Relaxed crystal structures

CuNbMoO6 (Cm), relaxed in r2SCAN:
{"group": "Cm", "cell": {"a": 9.724, "b": 3.771, "c": 6.475, "beta": 113.04}, "sites": [["Cu", "2a", 0, 0, 0], ["Mo", "2a", 0.1752, 0, 0.6421], ["Nb", "2a", 0.809, 0, 0.3394], ["O", "2a", 0.0179, 0, 0.7167], ["O", "2a", 0.3292, 0, 0.8921], ["O", "2a", 0.3003, 0, 0.4348], ["O", "2a", 0.984, 0, 0.2889], ["O", "2a", 0.6548, 0, 0.0797], ["O", "2a", 0.6862, 0, 0.5665]]}

CuMoO4 (Cm), relaxed in r2SCAN:
{"group": "Im", "cell": {"a": 4.2, "b": 3.769, "c": 11.973, "beta": 75.61}, "sites": [["Cu", "2a", 0.5, 0, 0.75], ["Mo", "2a", 0.2996, 0, 0.0554], ["O", "2a", 0.0585, 0, 0.2211], ["O", "2a", 0.3075, 0, 0.9075], ["O", "2a", 0.704, 0, 1.056], ["O", "2a", 0.6946, 0, 0.5848]]}

CuMo2O7 (C2), relaxed in r2SCAN:
{"group": "C2", "cell": {"a": 18.575, "b": 3.757, "c": 7.814, "beta": 101.79}, "sites": [["Cu", "4c", 0.2712, 0, 0.1461], ["Mo", "4c", 0.1145, 0.0367, 0.3377], ["Mo", "4c", 0.0957, -0.0086, 0.8301], ["O", "4c", 0.9953, -0.0007, 0.2866], ["O", "4c", 0.2047, 0.0038, 0.3096], ["O", "4c", 0.2106, 0.0004, 0.8842], ["O", "4c", 0.0842, 0.0005, 0.0434], ["O", "4c", 0.1226, 0.0061, 0.5621], ["O", "4c", 0.5972, 1.0056, 0.2995], ["O", "4c", 0.6165, -0.0015, 0.8123]]}

CuMo2O7 (C2), relaxed in r2SCAN:
{"group": "C2", "cell": {"a": 18.91, "b": 3.757, "c": 7.815, "beta": 101.44}, "sites": [["Cu", "4c", 0.2732, 0, 0.1323], ["Mo", "4c", 0.111, 0.0336, 0.2618], ["Mo", "4c", 0.0991, -0.0058, 0.7569], ["O", "4c", 0.9943, 0.0003, 0.2826], ["O", "4c", 0.2039, 0.009, 0.2953], ["O", "4c", 0.2089, 0.0004, 0.8853], ["O", "4c", 0.088, 0.0077, 0.0355], ["O", "4c", 0.1167, 0.0008, 0.548], ["O", "4c", 0.5977, 0.0063, 0.2955], ["O", "4c", 0.6171, -0.0006, 0.8032]]}

CuWMoO7 (C2), relaxed in r2SCAN:
{"group": "C2", "cell": {"a": 18.573, "b": 3.795, "c": 7.679, "beta": 102.13}, "sites": [["Cu", "4c", 0.2705, 0, 0.146], ["Mo", "4c", 0.1163, 0.0499, 0.335], ["W", "4c", 0.096, -0.0072, 0.8232], ["O", "4c", 0.9981, -0.0003, 0.2817], ["O", "4c", 0.2081, 0.0069, 0.3206], ["O", "4c", 0.2115, 0.0002, 0.8831], ["O", "4c", 0.0894, 0.0017, 0.0485], ["O", "4c", 0.1201, 0.0055, 0.5657], ["O", "4c", 0.6017, 0.0082, 0.3042], ["O", "4c", 0.6143, -0.0016, 0.8106]]}

CuWMoO7 (P-1), relaxed in r2SCAN:
{"group": "P-1", "cell": {"a": 9.519, "b": 7.474, "c": 7.678, "alpha": 89.89, "beta": 101.38, "gamma": 101.25}, "sites": [["Cu", "2i", 0.5405, 0.1361, 0.1417], ["Cu", "2i", 0.5466, 0.6373, 0.1571], ["Mo", "2i", 0.2331, 0.0774, 0.3377], ["W", "2i", 0.2245, 0.5682, 0.3314], ["Mo", "2i", 0.1896, 0.0465, 0.8283], ["W", "2i", 0.194, 0.5539, 0.8231], ["O", "2i", 0.9915, 0.9957, 0.2837], ["O", "2i", 0.9949, 0.5023, 0.28], ["O", "2i", 0.4143, 0.1083, 0.3203], ["O", "2i", 0.4089, 0.603, 0.3113], ["O", "2i", 0.4225, 0.1051, 0.8863], ["O", "2i", 0.4176, 0.604, 0.8773], ["O", "2i", 0.1737, 0.0128, 0.0471], ["O", "2i", 0.1759, 0.5783, 0.0458], ["O", "2i", 0.2429, 0.0988, 0.5655], ["O", "2i", 0.2355, 0.5292, 0.5618], ["O", "2i", 0.193, 0.3001, 0.2702], ["O", "2i", 0.2026, 0.8061, 0.3329], ["O", "2i", 0.231, 0.3085, 0.8445], ["O", "2i", 0.2313, 0.8101, 0.7786]]}

CuTaMoO6 (P21), relaxed in r2SCAN:
{"group": "P2_1", "cell": {"a": 5.246, "b": 7.746, "c": 5.247, "beta": 90.83}, "sites": [["Cu", "2a", 0.0002, 0, 0.024], ["Ta", "2a", 0.0082, 0.7246, 0.4833], ["Mo", "2a", 0.4919, 0.2828, 0.0065], ["O", "2a", 0.0411, 0.9873, 0.4185], ["O", "2a", 0.1912, 0.3119, 0.1801], ["O", "2a", 0.1907, 0.6813, 0.1815], ["O", "2a", 0.3133, 0.7337, 0.704], ["O", "2a", 0.3218, 0.2456, 0.6963], ["O", "2a", 0.3968, 0.9966, 0.0311]]}

CuTaMoO6 (C2), no spin, relaxed in r2SCAN:
{"group": "C2", "cell": {"a": 7.436, "b": 7.371, "c": 7.758, "beta": 90.2}, "sites": [["Cu", "2a", 0, 0, 0], ["Cu", "2b", 0, 0.022, 0.5], ["Ta", "4c", 0.2437, 0.7624, 0.2835], ["Mo", "4c", 0.2435, 0.2587, 0.2184], ["O", "4c", 0.0025, 0.8261, 0.6882], ["O", "4c", 0.0033, 0.1976, 0.1829], ["O", "4c", 0.1856, 0.2343, 0.4892], ["O", "4c", 0.1871, 0.5181, 0.7532], ["O", "4c", 0.1868, 0.7899, 0.0026], ["O", "4c", 0.1951, 0.5056, 0.2498]]}

CuTaMoO6 (P21212), no spin, relaxed in r2SCAN:
{"group": "P2_12_12", "cell": {"a": 7.53, "b": 7.757, "c": 7.34}, "sites": [["Cu", "2a", 0, 0, 0.2283], ["Cu", "2b", 0, 0.5, 0.253], ["Ta", "4c", 0.2421, 0.2296, 0.9913], ["Mo", "4c", 0.2335, 0.7876, 0.5023], ["O", "4c", 0.0026, 0.6944, 0.0644], ["O", "4c", 0.0077, 0.8235, 0.4345], ["O", "4c", 0.1819, 0.2489, 0.7357], ["O", "4c", 0.1839, 0.4984, 0.4557], ["O", "4c", 0.1917, 0.9889, 0.0117], ["O", "4c", 0.2007, 0.7246, 0.7385]]}

CuVMoO6 (C2), relaxed in r2SCAN:
{"group": "I2", "cell": {"a": 7.231, "b": 7.496, "c": 7.225, "beta": 89.77}, "sites": [["Cu", "2a", 0, 0.4994, 0], ["Cu", "2b", 0, 0, 0.5], ["Mo", "4c", 0.2496, 0.28, 0.2673], ["V", "4c", 0.2502, 0.2147, 0.7701], ["O", "4c", 0.2958, 0.0043, 0.1871], ["O", "4c", 0.2932, 0.0077, 0.813], ["O", "4c", -0.0008, 0.1897, 0.3065], ["O", "4c", -0.001, 0.8116, 0.3056], ["O", "4c", 0.1863, 0.3089, 0.0005], ["O", "4c", 0.1854, 0.6929, -0.0025]]}

CuTiMoO6 (C2), relaxed in r2SCAN:
{"group": "I2", "cell": {"a": 7.341, "b": 7.449, "c": 7.375, "beta": 88.64}, "sites": [["Cu", "2a", 0, 0.4967, 0], ["Cu", "2b", 0, -0.0006, 0.5], ["Mo", "4c", 0.2463, 0.2836, 0.2711], ["Ti", "4c", 0.2502, 0.2266, 0.7705], ["O", "4c", 0.301, 0.0043, 0.1779], ["O", "4c", 0.2948, 0.0008, 0.7954], ["O", "4c", 0.0065, 0.1859, 0.3149], ["O", "4c", 0.0073, 0.8147, 0.312], ["O", "4c", 0.1812, 0.3081, 0.0135], ["O", "4c", 0.1776, 0.6905, 0.0098]]}

Cu2TiVMo2O12 (P1), relaxed in r2SCAN:
{"group": "P1", "cell": {"a": 7.35, "b": 6.386, "c": 7.328, "alpha": 54.81, "beta": 89.49, "gamma": 54.56}, "sites": [["Cu", "1a", 0.502, 0.996, 0.502], ["Cu", "1a", -0.0048, -0.0011, 0.4997], ["Mo", "1a", 0.9765, 0.5489, 0.9982], ["Mo", "1a", 0.456, 0.5617, 0.4544], ["V", "1a", 0.0035, 0.447, 0.5472], ["Ti", "1a", 0.5339, 0.43, 0.0126], ["O", "1a", 0.2915, 0.0061, 0.179], ["O", "1a", 0.7032, 0.0057, 0.8076], ["O", "1a", 0.2783, 0.0288, 0.7856], ["O", "1a", 0.7209, -0.0195, 0.2031], ["O", "1a", 0.8186, 0.3784, 0.1188], ["O", "1a", 0.8163, 0.3712, 0.505], ["O", "1a", 0.1887, 0.6261, 0.4931], ["O", "1a", 0.1867, 0.6161, 0.8788], ["O", "1a", 0.877, 0.607, 0.6942], ["O", "1a", 0.5106, 0.6129, 0.6816], ["O", "1a", 0.4982, 0.3762, 0.3142], ["O", "1a", 0.1257, 0.3873, 0.3043]]}

Cu6Cr3RhMo4O24 (R-3), relaxed in r2SCANh:
{"group": "R-3", "cell": {"a": 10.37, "c": 12.667}, "sites": [["Cu", "18f", 0.6685, 0.8346, 0.5832], ["Rh", "3a", 0, 0, 0], ["Cr", "9e", 0.5, 0, 0], ["Mo", "3b", 0, 0, 0.5], ["Mo", "9d", 0.5, 0, 0.5], ["O", "18f", 0.8379, 0.857, 0.4161], ["O", "18f", 0.9557, 0.7306, 0.2907], ["O", "18f", 0.0389, 0.2664, 0.2066], ["O", "18f", 0.1694, 0.15, 0.0875]]}

Cu6Cr3RhMo4O24 (R-3), relaxed in r2SCAN:
{"group": "R-3", "cell": {"a": 10.38, "c": 12.667}, "sites": [["Cu", "18f", 0.6688, 0.8348, 0.5831], ["Rh", "3a", 0, 0, 0], ["Cr", "9e", 0.5, 0, 0], ["Mo", "3b", 0, 0, 0.5], ["Mo", "9d", 0.5, 0, 0.5], ["O", "18f", 0.8368, 0.8566, 0.4153], ["O", "18f", 0.9571, 0.7317, 0.2913], ["O", "18f", 0.0402, 0.2668, 0.2072], ["O", "18f", 0.1684, 0.1499, 0.0873]]}

Cu6Cr3RhMo4O24 (C2/c), relaxed in r2SCAN:
{"group": "I2/a", "cell": {"a": 10.353, "b": 14.661, "c": 10.381, "beta": 89.99}, "sites": [["Cu", "4e", 0.25, 0.3748, 0], ["Cu", "4e", 0.25, 0.8733, 0], ["Cu", "8f", 0.5005, 0.1259, 0.2513], ["Cu", "8f", 0.5001, 0.3745, 0.2488], ["Rh", "4a", 0, 0, 0], ["Cr", "4b", 0, 0.5, 0], ["Cr", "4d", 0.25, 0.25, 0.25], ["Cr", "4c", 0.25, 0.75, 0.25], ["Mo", "8f", 0, 0.2508, -0.0002], ["Mo", "8f", 0.2499, -0.0003, 0.2521], ["O", "8f", 0.1625, 0.9688, 0.0946], ["O", "8f", 0.0962, 0.0341, 0.84], ["O", "8f", 0.0031, 0.1282, 0.0649], ["O", "8f", 0.1591, 0.4702, 0.0922], ["O", "8f", 0.0962, 0.5333, 0.8452], ["O", "8f", 0.0032, 0.6257, 0.0624], ["O", "8f", 0.1569, 0.2801, 0.0912], ["O", "8f", 0.4061, 0.2173, 0.1536], ["O", "8f", 0.187, 0.1238, 0.2476], ["O", "8f", 0.1568, 0.7791, 0.0915], ["O", "8f", 0.4053, 0.7171, 0.1533], ["O", "8f", 0.1873, 0.6242, 0.246]]}

Cu6Cr3RhMo4O24 (P1), relaxed in r2SCAN:
{"group": "P1", "cell": {"a": 7.135, "b": 7.352, "c": 8.074, "alpha": 82.28, "beta": 85.38, "gamma": 86.29}, "sites": [["Cu", "1a", 0, 0, 0], ["Cu", "1a", 0.0082, 0.4965, 0.4869], ["Cu", "1a", 0.2144, 0.1951, 0.7164], ["Cu", "1a", 0.5127, 0.49, 0.0053], ["Cu", "1a", 0.6885, 0.2024, 0.2413], ["Cu", "1a", 0.7197, 0.7006, 0.7166], ["Cr", "1a", 0.1974, 0.1979, 0.2057], ["Cr", "1a", 0.2092, 0.6966, 0.7145], ["Cr", "1a", 0.7045, 0.6898, 0.213], ["Rh", "1a", 0.7079, 0.1917, 0.7046], ["Mo", "1a", 0.0256, 0.9955, 0.5023], ["Mo", "1a", 0.0271, 0.52, 0.0289], ["Mo", "1a", 0.4987, 0.5158, 0.515], ["Mo", "1a", 0.505, 0.9903, 0.021], ["O", "1a", 0.0745, 0.2714, 0.9915], ["O", "1a", 0.098, 0.7571, 0.4913], ["O", "1a", 0.1135, 0.4399, 0.2439], ["O", "1a", 0.133, 0.9446, 0.7411], ["O", "1a", 0.2495, 0.1059, 0.4324], ["O", "1a", 0.255, 0.9692, 0.0943], ["O", "1a", 0.2591, 0.4505, 0.6185], ["O", "1a", 0.2684, 0.5891, 0.9365], ["O", "1a", 0.45, 0.2497, 0.1218], ["O", "1a", 0.4529, 0.115, 0.809], ["O", "1a", 0.4563, 0.6017, 0.3043], ["O", "1a", 0.4662, 0.7346, 0.6219], ["O", "1a", 0.5801, 0.7569, 0.9833], ["O", "1a", 0.6069, 0.2878, 0.4839], ["O", "1a", 0.6195, 0.9453, 0.2272], ["O", "1a", 0.6259, 0.4486, 0.7421], ["O", "1a", 0.7568, 0.0906, 0.9376], ["O", "1a", 0.7566, 0.4571, 0.1188], ["O", "1a", 0.7678, 0.6115, 0.4303], ["O", "1a", 0.7916, 0.9485, 0.6253], ["O", "1a", 0.9412, 0.1025, 0.2986], ["O", "1a", 0.9422, 0.751, 0.1036], ["O", "1a", 0.9579, 0.6131, 0.8071], ["O", "1a", 0.966, 0.2475, 0.6069]]}
